Relaxed structures from a DFT study of N2O adsorbed on β-Si3N4(0001) with 6.0 NH2 and 6.0 NH per nm²

They can include metastable forms and reference structures, such as a clean host or a free molecule. Learned potentials proposed many of the starting structures, and made any amorphous part.

A slab (H45N71OSi45), relaxed in r2SCAN+rVV10 with the first 60 atoms held:
162
Lattice="13.1581 0 0 -6.5791 11.3953 0 0 0 26" pbc="T T F"
H 10.907 0.976 5
H 6.859 1.361 5
H 1.971 1.461 5
H 4.328 4.775 5
H 0.28 5.159 5
H 8.55 5.26 5
H -2.251 8.573 5
H 6.859 8.957 5
H 1.971 9.058 5
H 4.546 1.866 5.36
H -0.657 2.727 5.36
H 9.268 3.005 5.359
H -2.033 5.664 5.36
H 5.922 6.525 5.36
H 2.689 6.803 5.359
H 4.546 9.463 5.36
H -0.657 10.323 5.36
H -3.89 10.602 5.359
N 8.772 0 6.197
Si 10.487 0.212 6.197
Si 7.731 1.379 6.197
Si 1.52 2.207 6.197
N -0.203 2.392 6.197
N 4.609 2.426 6.197
N 8.752 2.779 6.197
N 2.193 3.798 6.197
Si 3.908 4.011 6.197
Si 1.152 5.177 6.197
Si 8.099 6.006 6.197
N -1.97 6.225 6.197
N 6.376 6.191 6.197
N 2.173 6.577 6.197
N -4.386 7.597 6.197
Si -2.672 7.809 6.197
Si 7.731 8.975 6.197
Si 1.52 9.804 6.197
N -0.203 9.989 6.197
N 4.609 10.023 6.197
N -4.406 10.375 6.197
N 4.386 0 7.649
N 10.985 1.02 7.649
N 1.97 1.372 7.649
N 6.782 1.406 7.649
Si 5.059 1.591 7.649
Si -1.152 2.42 7.649
Si 9.251 3.586 7.649
N -2.193 3.799 7.649
N 4.406 4.818 7.649
N 0.203 5.205 7.649
N 8.549 5.171 7.649
Si -1.52 5.389 7.649
Si 5.427 6.218 7.649
Si 2.672 7.384 7.649
N 4.386 7.597 7.649
N -2.173 8.617 7.649
N 1.97 8.969 7.649
N 6.782 9.003 7.649
Si 5.059 9.188 7.649
Si -1.152 10.017 7.649
Si -3.908 11.183 7.649
N 8.772 0 9.131
Si 10.493 0.201 9.102
Si 7.738 1.39 9.102
Si 1.506 2.208 9.102
N -0.219 2.392 9.095
N 4.617 2.413 9.095
N 8.76 2.792 9.095
N 2.193 3.799 9.131
Si 3.914 3.998 9.102
Si 1.159 5.189 9.102
Si 8.085 6.006 9.102
N -1.962 6.211 9.096
N 6.36 6.19 9.095
N 2.181 6.591 9.095
N -4.386 7.597 9.131
Si -2.665 7.797 9.102
Si 7.738 8.987 9.102
Si 1.505 9.805 9.102
N -0.22 9.988 9.096
N 4.617 10.01 9.095
N -4.399 10.389 9.095
N 10.99 1.003 10.557
N 1.953 1.377 10.555
N 6.795 1.42 10.557
Si 5.075 1.586 10.557
Si -1.162 2.408 10.557
Si 9.247 3.601 10.556
N 4.412 4.801 10.556
N 0.216 5.219 10.556
N 8.532 5.174 10.557
Si -1.504 5.386 10.558
Si 5.414 6.208 10.555
Si 2.666 7.401 10.556
N 4.385 7.598 10.647
N -2.169 8.598 10.557
N 1.952 8.973 10.556
N 6.794 9.017 10.556
Si 5.074 9.185 10.556
Si -1.164 10.003 10.558
Si -3.912 11.199 10.555
N 4.386 -0.001 10.65
N -2.192 3.799 10.65
N -0.157 2.419 11.938
N 4.563 2.452 11.939
N 8.756 2.724 11.94
N 6.42 6.224 11.937
N -2.02 6.252 11.94
N 2.175 6.523 11.938
N -0.157 10.014 11.94
N 4.564 10.049 11.939
N -4.409 10.325 11.937
Si 10.477 0.226 12.02
Si 7.724 1.362 12.019
Si 1.538 2.208 12.019
Si 3.898 4.025 12.019
Si 1.147 5.16 12.019
Si 8.114 6.01 12.016
Si -2.685 7.825 12.022
Si 7.721 8.961 12.019
Si 1.537 9.805 12.02
N 8.773 -0.001 12.184
N 2.195 3.797 12.182
N 8.769 7.599 12.181
H 4.145 1.82 12.621
H 9.517 2.672 12.618
H -0.494 3.1 12.618
H -2.428 5.62 12.627
H 2.931 6.48 12.62
H 6.081 6.905 12.616
H 4.148 9.416 12.622
H -3.651 10.283 12.617
H -0.498 10.69 12.622
N 10.916 1.13 13.427
N 6.723 1.293 13.428
N 2.099 1.377 13.428
N 4.338 4.928 13.426
N 0.142 5.088 13.419
N 8.652 5.175 13.438
N -2.252 8.725 13.428
N 6.726 8.887 13.431
N 2.1 8.973 13.428
H 8.344 4.214 13.515
H 1.78 0.428 13.563
H 11.895 1.34 13.559
H 6.055 2.039 13.558
H 5.316 5.138 13.559
H -0.527 5.83 13.556
H 1.786 8.023 13.564
H -1.284 8.946 13.602
H 6.06 9.633 13.576
H 10.486 0.808 14.282
H 7.221 1.088 14.283
H 2.033 1.915 14.28
H 3.905 4.61 14.282
H 0.611 4.852 14.282
H 8.427 5.691 14.279
H -2.77 8.52 14.269
H 7.221 8.658 14.281
H 2.04 9.509 14.282
N -1.755 5.66 15.967
N -2.676 6.306 15.969
O -3.642 6.987 15.979
